Relaxed point defects in AgTaSiO5 (C2/c)

Each is one defect in a periodic cell, named by the atoms that it adds and removes. Nearby atoms may have rearranged, and its site needn't be the most stable one. Unless it was free, the lattice is the bulk crystal's, which may come from another functional.

One O vacancy (Ag10O49Si10Ta10), relaxed in HSE06:
79
Lattice="6.7551 4.3584 -6.7922 14.016 8.7167 -0.246 10.512 -4.3584 -0.1845" pbc="T T T"
Ta 17.315 0.055 -6.96
Ta 13.773 4.404 -6.912
O 22.593 3.915 -6.415
O 26.028 8.18 -6.361
O 20.885 6.205 -6.285
O 19.035 8.159 -6.265
O 24.389 10.586 -6.314
O 17.358 1.861 -6.225
O 15.504 3.822 -6.151
O 17.392 10.581 -6.221
O 13.836 6.209 -6.099
O 8.512 3.813 -6.037
Ag 23.532 5.92 -5.509
Si 26.964 7.178 -5.474
Ag 20.047 10.224 -5.505
Ag 13.119 1.5 -5.428
Si 19.933 7.146 -5.354
O 23.44 8.194 -5.414
Si 16.444 2.814 -5.27
O 20.006 3.742 -5.341
Ag 16.501 5.873 -5.319
O 16.495 8.175 -5.288
O 12.911 3.824 -5.184
Si 12.9 7.245 -5.233
Si 9.423 2.823 -5.131
O 5.945 3.805 -5.095
Ag 10.699 6.066 -4.809
O 26.026 6.216 -4.552
O 18.991 6.169 -4.451
O 15.495 1.851 -4.352
O 17.383 3.794 -4.372
O 20.845 8.136 -4.426
O 13.903 8.232 -4.381
O 13.877 -0.558 -4.326
O 8.479 1.842 -4.22
O 10.367 3.756 -4.176
Ta 22.625 8.673 -3.757
Ta 19.188 4.292 -3.694
Ta 15.653 -0.031 -3.616
Ta 15.679 8.716 -3.627
Ta 12.195 4.108 -3.438
O 22.758 6.869 -2.954
O 19.274 2.503 -2.911
O 20.901 4.912 -2.94
O 15.753 6.873 -2.88
O 17.423 9.299 -2.892
O 17.37 0.577 -2.843
O 13.885 4.922 -2.845
O 10.345 0.516 -2.708
O 12.266 2.367 -2.713
Ag 11.925 7.224 -2.701
O 5.267 2.527 -2.623
Ag 18.453 7.223 -2.155
O 14.727 0.57 -1.965
Si 18.328 1.568 -1.969
Ag 15.023 2.85 -1.976
O 18.342 4.932 -1.988
Si 21.839 5.885 -2.022
Ag 11.373 -1.531 -1.921
Ag 7.89 2.864 -1.871
O 11.375 4.905 -1.863
Si 14.82 5.929 -1.932
O 14.856 9.263 -1.925
O 7.782 0.561 -1.785
Si 11.24 1.481 -1.763
Si 4.319 1.559 -1.709
O 22.777 4.867 -1.173
O 17.397 2.548 -1.052
O 13.899 -1.851 -0.953
O 15.744 4.936 -1.03
O 13.858 6.888 -1.032
O 10.334 2.523 -0.917
O 8.75 4.93 -0.893
O 6.891 -1.855 -0.84
O 5.219 0.542 -0.804
O 12.166 0.512 -0.848
Ta 14.009 0.021 -0.269
Ta 17.555 4.436 -0.327
Ta 10.533 4.432 -0.19
